Relaxed point defects in RbCuTe (P63/mmc)

Each is one defect in a periodic cell, named by the atoms that it adds and removes. Nearby atoms may have rearranged, and its site needn't be the most stable one. Unless it was free, the lattice is the bulk crystal's, which may come from another functional.

Rb in place of one Te atom (Cu18Rb19Te17, charge -3), loosely relaxed in r2SCAN+rVV10:
54
Lattice="0 0 10.5908 13.3318 0 0 6.6659 11.5457 0" pbc="T T T"
Rb 13.17 0.003 0.001
Rb 15.492 3.997 0.015
Rb 8.85 7.706 0.048
Rb 11.149 3.822 0.051
Rb 6.65 3.89 0.052
Rb 2.804 0.888 2.062
Cu 13.362 2.552 2.342
Te 6.615 1.316 2.494
Te 6.582 9.006 2.521
Te 11.049 9.083 2.491
Cu 8.829 2.58 2.562
Te 4.399 5.174 2.562
Cu 6.601 6.441 2.555
Cu 15.494 6.439 2.643
Cu 13.296 10.299 2.565
Cu 17.703 10.277 2.643
Te 11.032 1.298 2.684
Te 8.859 5.182 2.657
Te 13.246 5.192 2.688
Cu 11.076 6.52 2.664
Te 15.499 9.002 2.684
Cu 8.792 9.887 3.432
Cu 4.64 2.748 3.525
Rb 8.822 0.059 5.227
Rb 13.348 0.118 5.247
Rb 11.118 3.839 5.244
Rb 4.472 7.688 5.244
Rb 13.256 7.73 5.239
Rb 15.459 3.813 5.259
Rb 6.737 3.906 5.366
Rb 8.882 7.606 5.404
Rb 11.114 11.519 5.403
Te 15.55 6.409 7.834
Te 13.396 10.227 7.831
Te 17.789 10.271 7.844
Cu 6.691 1.286 7.947
Cu 11.13 1.299 7.864
Cu 4.44 5.125 7.929
Cu 13.331 5.122 7.851
Cu 6.685 8.996 7.949
Cu 11.129 8.973 7.949
Cu 15.602 8.96 7.856
Te 8.907 2.562 7.972
Te 13.343 2.571 7.952
Cu 8.89 5.133 7.959
Te 6.654 6.421 7.989
Te 11.116 6.4 7.958
Cu 2.236 1.292 8.11
Te 4.451 2.569 8.103
Te 8.904 10.27 8.099
Rb 11.466 11.39 10.382
Rb 13.365 7.658 10.579
Rb 17.673 7.733 10.551
Rb 15.611 11.51 10.56

Rb in place of one Te atom (Cu18Rb19Te17, charge +2, atomic moments summing to 0.5 μB), loosely relaxed in r2SCAN+rVV10:
54
Lattice="0 0 10.5908 13.3318 0 0 6.6659 11.5457 0" pbc="T T T"
Te 6.756 1.202 2.648
Te 11.029 1.203 2.647
Cu 8.894 2.599 2.647
Cu 5.029 2.89 2.644
Cu 12.794 2.862 2.647
Te 8.893 5.137 2.646
Te 4.421 5.228 2.648
Te 13.353 5.218 2.646
Cu 6.688 6.396 2.647
Cu 11.097 6.397 2.648
Cu 15.547 6.454 2.647
Te 6.584 8.941 2.648
Te 11.185 8.942 2.646
Te 15.551 8.974 2.647
Cu 8.884 9.738 2.648
Cu 13.357 10.217 2.647
Cu 17.74 10.219 2.648
Rb 2.263 1.388 2.658
Rb 11.076 3.867 5.348
Rb 8.889 7.668 5.34
Rb 6.711 3.872 5.357
Rb 15.552 3.978 5.383
Rb 13.343 7.702 5.351
Rb 17.766 7.708 5.355
Rb 11.217 11.474 5.368
Rb 15.559 11.522 5.357
Rb 19.897 11.48 5.362
Cu 2.223 1.278 7.945
Cu 6.668 1.279 7.945
Cu 11.113 1.28 7.942
Te 4.441 2.557 7.943
Te 8.889 2.551 7.944
Te 13.337 2.559 7.942
Cu 4.446 5.127 7.943
Cu 8.889 5.127 7.944
Cu 13.333 5.129 7.943
Te 6.659 6.417 7.942
Te 11.117 6.415 7.943
Te 15.556 6.428 7.944
Cu 6.667 8.98 7.942
Cu 11.112 8.979 7.943
Cu 15.557 8.979 7.943
Te 8.889 10.262 7.942
Te 13.347 10.252 7.942
Te 17.764 10.254 7.945
Rb 6.711 3.871 10.528
Rb 11.076 3.866 10.535
Rb 15.555 3.975 10.503
Rb 8.889 7.668 10.545
Rb 13.341 7.705 10.533
Rb 17.765 7.705 10.531
Rb 11.216 11.477 10.518
Rb 15.555 11.523 10.527
Rb 19.9 11.479 10.525

Rb in place of one Te atom (Cu18Rb19Te17, charge -2, atomic moments summing to 0.5 μB), loosely relaxed in r2SCAN+rVV10:
54
Lattice="0 0 10.5908 13.3318 0 0 6.6659 11.5457 0" pbc="T T T"
Rb 15.487 4.018 0.003
Rb 19.831 11.529 0.022
Rb 11.147 3.821 0.054
Rb 6.65 3.895 0.056
Rb 8.847 7.707 0.052
Rb 2.826 1.016 2.001
Cu 13.354 2.563 2.417
Te 6.617 1.31 2.498
Te 11.086 9.039 2.523
Cu 8.828 2.581 2.591
Te 4.394 5.179 2.567
Cu 6.605 6.423 2.559
Cu 15.498 6.45 2.648
Cu 11.071 6.477 2.649
Te 6.563 8.983 2.587
Cu 13.31 10.308 2.589
Te 11.037 1.314 2.705
Te 8.85 5.172 2.675
Te 13.261 5.19 2.681
Te 15.507 9.009 2.661
Cu 17.702 10.307 2.682
Cu 8.816 9.889 3.184
Cu 4.676 2.767 3.473
Rb 8.83 0.061 5.231
Rb 13.382 0.092 5.233
Rb 11.134 3.846 5.25
Rb 13.281 7.698 5.244
Rb 15.472 3.803 5.26
Rb 4.436 7.683 5.265
Rb 6.726 3.909 5.371
Rb 8.869 7.665 5.364
Rb 11.097 11.513 5.36
Te 13.397 10.222 7.816
Te 17.786 10.276 7.846
Cu 11.121 1.301 7.889
Cu 8.882 5.136 7.944
Cu 13.32 5.119 7.888
Te 15.545 6.401 7.865
Cu 6.671 8.99 7.934
Cu 11.125 8.967 7.925
Cu 15.603 8.954 7.879
Cu 6.681 1.278 7.968
Te 8.897 2.566 7.964
Te 13.339 2.564 7.951
Cu 4.432 5.116 7.974
Te 6.646 6.418 8.003
Te 11.108 6.401 7.966
Cu 2.223 1.279 8.125
Te 4.44 2.558 8.11
Te 8.893 10.259 8.075
Rb 11.465 11.349 10.377
Rb 13.355 7.675 10.568
Rb 17.696 7.735 10.557
Rb 15.611 11.53 10.564

Cu in place of one Te atom (Cu19Rb18Te17, charge -1), loosely relaxed in r2SCAN+rVV10:
54
Lattice="0 0 10.5908 13.3318 0 0 6.6659 11.5457 0" pbc="T T T"
Rb 8.891 0.001 0.01
Rb 6.633 3.821 0.024
Rb 11.125 3.828 0.031
Rb 4.437 7.687 0.007
Rb 8.889 7.722 0.007
Rb 13.332 7.692 0.01
Rb 4.431 0.043 0.051
Rb 0.067 0.083 0.084
Rb 2.229 3.73 0.109
Cu 4.37 2.435 2.538
Te 6.73 1.292 2.642
Te 11.082 1.288 2.648
Cu 2.269 1.392 2.646
Cu 8.902 2.585 2.645
Te 13.337 5.095 2.643
Te 8.899 5.168 2.649
Cu 6.658 6.436 2.646
Cu 11.135 6.439 2.648
Cu 15.553 6.406 2.648
Te 6.674 9.029 2.631
Te 15.55 8.965 2.648
Cu 13.347 10.28 2.645
Te 4.456 5.131 2.654
Te 11.087 9.045 2.662
Cu 17.757 10.275 2.654
Cu 8.866 10.388 2.656
Cu 13.438 2.391 2.755
Rb 4.378 0.104 5.194
Rb 2.25 3.716 5.18
Rb 8.892 0.003 5.283
Rb 13.337 0.021 5.262
Rb 6.652 3.83 5.257
Rb 11.138 3.82 5.278
Rb 4.446 7.694 5.286
Rb 8.88 7.723 5.291
Rb 13.337 7.685 5.288
Cu 2.225 1.285 7.943
Cu 11.116 1.284 7.927
Te 4.442 2.566 7.932
Te 8.886 2.563 7.943
Cu 8.887 5.127 7.942
Cu 13.337 5.125 7.935
Te 6.665 6.407 7.943
Te 11.108 6.407 7.942
Te 15.553 6.399 7.942
Cu 6.67 8.982 7.934
Cu 11.107 8.982 7.945
Cu 15.552 8.979 7.947
Te 8.89 10.27 7.945
Te 13.322 10.266 7.934
Cu 6.661 1.283 7.96
Te 13.337 2.565 7.952
Cu 4.439 5.125 7.953
Te 17.782 10.264 7.953

Cu in place of one Te atom (Cu19Rb18Te17, charge -3), loosely relaxed in r2SCAN+rVV10:
54
Lattice="0 0 10.5908 13.3318 0 0 6.6659 11.5457 0" pbc="T T T"
Rb 11.114 3.809 0.049
Rb 4.471 7.736 0.021
Rb 13.328 7.72 0.017
Rb 8.897 7.798 0.042
Rb 15.566 11.542 0.025
Rb 4.448 0.061 0.08
Rb 13.327 0.062 0.076
Rb 6.655 3.822 0.056
Rb 2.226 3.584 0.205
Cu 8.849 10.497 2.337
Te 13.313 5.125 2.56
Te 4.454 5.154 2.56
Cu 15.539 6.41 2.643
Cu 11.132 6.455 2.626
Te 15.55 8.974 2.648
Cu 13.329 10.267 2.629
Cu 17.77 10.267 2.631
Cu 2.244 1.348 2.692
Te 6.704 1.285 2.655
Te 11.091 1.288 2.673
Cu 8.892 2.566 2.656
Te 8.893 5.161 2.652
Cu 6.64 6.448 2.654
Te 6.678 9.009 2.734
Te 11.082 9.021 2.718
Cu 4.311 2.442 2.762
Cu 13.472 2.401 2.837
Rb 0.102 0.035 5.211
Rb 4.34 0.078 5.173
Rb 2.236 3.827 5.193
Rb 6.597 3.819 5.232
Rb 11.194 3.806 5.24
Rb 4.424 7.653 5.281
Rb 8.897 7.711 5.255
Rb 13.339 7.666 5.267
Rb 15.546 11.535 5.271
Cu 6.667 1.284 7.924
Cu 11.122 1.284 7.932
Te 8.889 2.565 7.932
Cu 4.459 5.117 7.95
Cu 13.343 5.125 7.93
Te 11.11 6.403 7.94
Cu 11.113 8.979 7.863
Cu 15.561 8.969 7.93
Te 8.902 10.26 7.925
Te 13.326 10.259 7.931
Te 17.787 10.262 7.912
Cu 2.227 1.283 7.972
Te 4.45 2.562 7.952
Te 13.336 2.569 7.968
Cu 8.895 5.129 7.962
Te 6.677 6.407 7.955
Te 15.568 6.391 7.992
Cu 6.682 8.983 7.951

Cu in place of one Te atom (Cu19Rb18Te17, charge -2, atomic moments summing to 0.5 μB), loosely relaxed in r2SCAN+rVV10:
54
Lattice="0 0 10.5908 13.3318 0 0 6.6659 11.5457 0" pbc="T T T"
Rb 8.895 0.001 0.026
Rb 6.641 3.816 0.048
Rb 4.457 7.714 0.026
Rb 13.324 7.706 0.025
Rb 8.887 7.778 0.034
Rb 4.432 0.066 0.085
Rb 13.347 0.057 0.077
Rb 11.13 3.813 0.05
Rb 2.233 3.635 0.173
Cu 8.857 10.472 2.421
Te 6.715 1.283 2.642
Te 4.461 5.144 2.605
Te 13.332 5.115 2.599
Te 8.9 5.161 2.645
Cu 6.655 6.447 2.646
Te 15.551 8.971 2.643
Cu 13.334 10.266 2.636
Cu 17.77 10.266 2.644
Te 11.084 1.283 2.653
Cu 2.254 1.368 2.661
Cu 4.34 2.439 2.705
Cu 8.895 2.572 2.654
Cu 15.555 6.411 2.664
Cu 11.139 6.45 2.658
Te 6.684 9.021 2.688
Te 11.078 9.032 2.697
Cu 13.453 2.396 2.758
Rb 0.075 0.045 5.215
Rb 4.355 0.082 5.179
Rb 2.239 3.781 5.186
Rb 6.616 3.819 5.236
Rb 8.889 0 5.268
Rb 11.169 3.812 5.251
Rb 4.439 7.671 5.273
Rb 8.889 7.723 5.264
Rb 13.338 7.674 5.27
Cu 6.662 1.284 7.947
Cu 11.118 1.283 7.933
Te 4.444 2.564 7.943
Te 8.887 2.562 7.937
Cu 4.446 5.123 7.928
Cu 8.892 5.126 7.945
Cu 13.34 5.12 7.93
Te 6.671 6.404 7.948
Te 11.111 6.405 7.938
Cu 6.673 8.978 7.946
Cu 15.554 8.975 7.936
Te 8.89 10.262 7.928
Te 13.325 10.264 7.932
Te 17.782 10.262 7.938
Cu 2.226 1.28 7.951
Te 13.338 2.564 7.955
Te 15.557 6.396 7.96
Cu 11.107 8.981 7.975

Te in place of one Cu atom (Cu35Rb36Te37, charge +1), relaxed in r2SCAN+rVV10:
108
Lattice="13.3318 0 0 6.6659 11.5457 0 0 0 21.1816" pbc="T T T"
Te 2.6 1.103 2.649
Te 10.718 1.071 2.645
Te 6.656 1.246 2.648
Cu 4.576 2.634 2.647
Cu 8.768 2.616 2.648
Te 13.359 2.589 2.648
Te 8.863 5.138 2.647
Te 4.474 5.15 2.647
Te 13.352 5.545 2.647
Cu 6.672 6.421 2.648
Cu 11.019 6.465 2.647
Cu 15.671 6.493 2.648
Te 6.654 8.962 2.648
Te 11.117 8.987 2.648
Te 15.515 8.99 2.648
Cu 8.878 10.174 2.648
Cu 17.755 10.153 2.646
Cu 13.32 10.258 2.648
Rb 13.317 0.026 5.314
Rb 2.223 3.848 5.331
Rb 11.118 3.825 5.315
Rb 6.669 3.854 5.359
Rb 4.452 7.698 5.356
Rb 8.875 7.692 5.35
Rb 13.331 7.788 5.433
Rb 11.189 11.501 5.433
Rb 15.47 11.498 5.428
Cu 2.224 1.286 7.948
Cu 11.113 1.286 7.949
Te 8.893 2.572 7.948
Cu 4.447 5.134 7.944
Cu 8.89 5.133 7.943
Cu 13.335 5.133 7.947
Te 11.113 6.413 7.938
Te 15.559 6.416 7.949
Cu 6.667 8.981 7.943
Te 8.886 10.268 7.938
Te 17.782 10.268 7.945
Cu 6.669 1.293 7.961
Te 4.447 2.572 7.951
Te 13.336 2.57 7.952
Te 6.67 6.418 7.951
Cu 11.106 8.979 7.959
Cu 15.562 8.98 7.96
Te 13.335 10.266 8.052
Rb 0.001 0 10.604
Rb 4.428 0.008 10.619
Rb 8.905 0.01 10.62
Rb 6.667 3.846 10.611
Rb 11.111 3.849 10.605
Rb 15.552 3.848 10.606
Rb 8.892 7.7 10.607
Rb 13.331 7.679 10.619
Rb 17.774 7.699 10.61
Te 2.215 1.281 13.239
Te 6.662 1.28 13.239
Te 11.11 1.281 13.239
Cu 4.441 2.564 13.239
Cu 8.887 2.564 13.239
Cu 13.329 2.564 13.239
Te 4.44 5.127 13.239
Te 8.885 5.127 13.239
Te 13.328 5.124 13.239
Cu 6.664 6.412 13.239
Cu 11.108 6.411 13.239
Cu 15.552 6.411 13.239
Te 6.663 8.976 13.239
Te 11.106 8.976 13.239
Te 15.552 8.976 13.239
Cu 8.885 10.262 13.239
Cu 13.33 10.261 13.239
Cu 17.775 10.261 13.239
Rb 0.001 0 15.873
Rb 4.428 0.008 15.858
Rb 8.904 0.009 15.858
Rb 6.667 3.846 15.866
Rb 11.111 3.849 15.872
Rb 15.552 3.848 15.871
Rb 8.892 7.7 15.87
Rb 13.331 7.68 15.859
Rb 17.773 7.699 15.867
Te 13.334 10.267 18.427
Cu 2.224 1.286 18.529
Cu 6.669 1.293 18.516
Cu 11.113 1.286 18.529
Te 4.446 2.572 18.527
Te 8.893 2.572 18.529
Te 13.336 2.57 18.525
Cu 4.447 5.135 18.533
Cu 8.89 5.133 18.535
Cu 13.335 5.133 18.53
Te 6.67 6.418 18.526
Te 11.113 6.414 18.539
Te 15.558 6.416 18.529
Cu 6.667 8.982 18.534
Cu 11.106 8.98 18.518
Cu 15.562 8.98 18.517
Te 8.886 10.268 18.539
Te 17.782 10.268 18.532
Rb 13.33 7.788 21.044
Rb 11.188 11.502 21.045
Rb 15.469 11.499 21.049
Rb 2.223 3.848 21.146
Rb 6.669 3.854 21.118
Rb 4.452 7.699 21.122
Rb 8.875 7.692 21.127
Rb 13.316 0.027 21.163
Rb 11.118 3.825 21.162

One Cu vacancy (Cu35Rb36Te36, charge -1), relaxed in r2SCAN+rVV10:
107
Lattice="13.3318 0 0 6.6659 11.5457 0 0 0 21.1816" pbc="T T T"
Rb 4.441 0.003 0.037
Rb 8.888 0.001 0.034
Rb 6.668 3.847 0.034
Rb 8.892 7.701 0.034
Rb 13.332 7.695 0.038
Rb 17.775 7.701 0.033
Rb 13.331 0.071 0.094
Rb 11.167 3.816 0.091
Rb 15.506 3.822 0.082
Te 2.235 1.28 2.648
Te 6.659 1.287 2.648
Te 11.085 1.27 2.648
Cu 4.437 2.544 2.647
Cu 8.892 2.54 2.646
Te 4.439 5.129 2.648
Te 8.889 5.123 2.647
Te 13.335 5.141 2.649
Cu 6.666 6.415 2.648
Cu 11.131 6.416 2.647
Cu 15.53 6.419 2.647
Te 6.661 8.986 2.647
Te 11.103 8.975 2.648
Te 15.553 8.973 2.647
Cu 8.902 10.281 2.647
Cu 13.33 10.263 2.648
Cu 17.755 10.28 2.646
Rb 13.331 0.07 5.201
Rb 11.167 3.817 5.204
Rb 15.506 3.822 5.212
Rb 4.44 0.003 5.256
Rb 8.888 0.001 5.26
Rb 6.668 3.847 5.26
Rb 8.891 7.701 5.26
Rb 13.332 7.694 5.255
Rb 17.775 7.701 5.261
Cu 6.668 1.287 7.944
Te 4.446 2.572 7.942
Te 8.894 2.572 7.944
Cu 4.447 5.135 7.947
Cu 8.894 5.134 7.946
Te 6.672 6.42 7.941
Te 11.115 6.417 7.941
Te 15.558 6.417 7.942
Cu 6.669 8.986 7.946
Cu 11.113 8.984 7.944
Cu 15.557 8.983 7.944
Te 8.89 10.269 7.943
Te 13.337 10.269 7.937
Te 17.781 10.269 7.942
Cu 2.224 1.287 7.95
Cu 11.113 1.286 7.95
Te 13.335 2.57 7.964
Cu 13.335 5.134 7.95
Rb 4.44 0.003 10.569
Rb 8.892 0.003 10.569
Rb 6.666 3.847 10.569
Rb 2.226 3.851 10.572
Rb 11.107 3.851 10.572
Rb 8.89 7.699 10.568
Rb 13.332 7.694 10.568
Rb 17.774 7.699 10.568
Rb 6.666 11.543 10.572
Te 2.216 1.279 13.238
Te 6.66 1.279 13.238
Te 11.104 1.279 13.238
Cu 4.44 2.563 13.238
Cu 8.884 2.563 13.238
Cu 13.328 2.563 13.238
Te 4.438 5.128 13.238
Te 8.882 5.128 13.238
Te 13.326 5.127 13.238
Cu 6.662 6.412 13.238
Cu 11.106 6.412 13.238
Cu 15.55 6.412 13.238
Te 6.66 8.976 13.238
Te 11.104 8.976 13.238
Te 15.548 8.976 13.238
Cu 8.884 10.261 13.238
Cu 13.328 10.261 13.238
Cu 17.772 10.261 13.238
Rb 4.441 0.004 15.909
Rb 8.892 0.003 15.909
Rb 6.666 3.847 15.911
Rb 2.226 3.851 15.906
Rb 11.107 3.851 15.906
Rb 8.89 7.699 15.91
Rb 13.332 7.694 15.91
Rb 17.774 7.699 15.91
Rb 6.666 11.543 15.905
Cu 2.225 1.287 18.527
Cu 6.669 1.287 18.533
Cu 11.113 1.286 18.527
Te 4.446 2.572 18.534
Te 8.894 2.571 18.534
Te 13.335 2.57 18.512
Cu 4.446 5.134 18.53
Cu 8.894 5.133 18.531
Cu 13.335 5.134 18.527
Te 6.672 6.419 18.536
Te 11.115 6.417 18.535
Te 15.558 6.417 18.534
Cu 6.669 8.986 18.531
Cu 11.113 8.984 18.534
Cu 15.557 8.983 18.534
Te 8.89 10.27 18.535
Te 13.336 10.268 18.54
Te 17.782 10.269 18.534
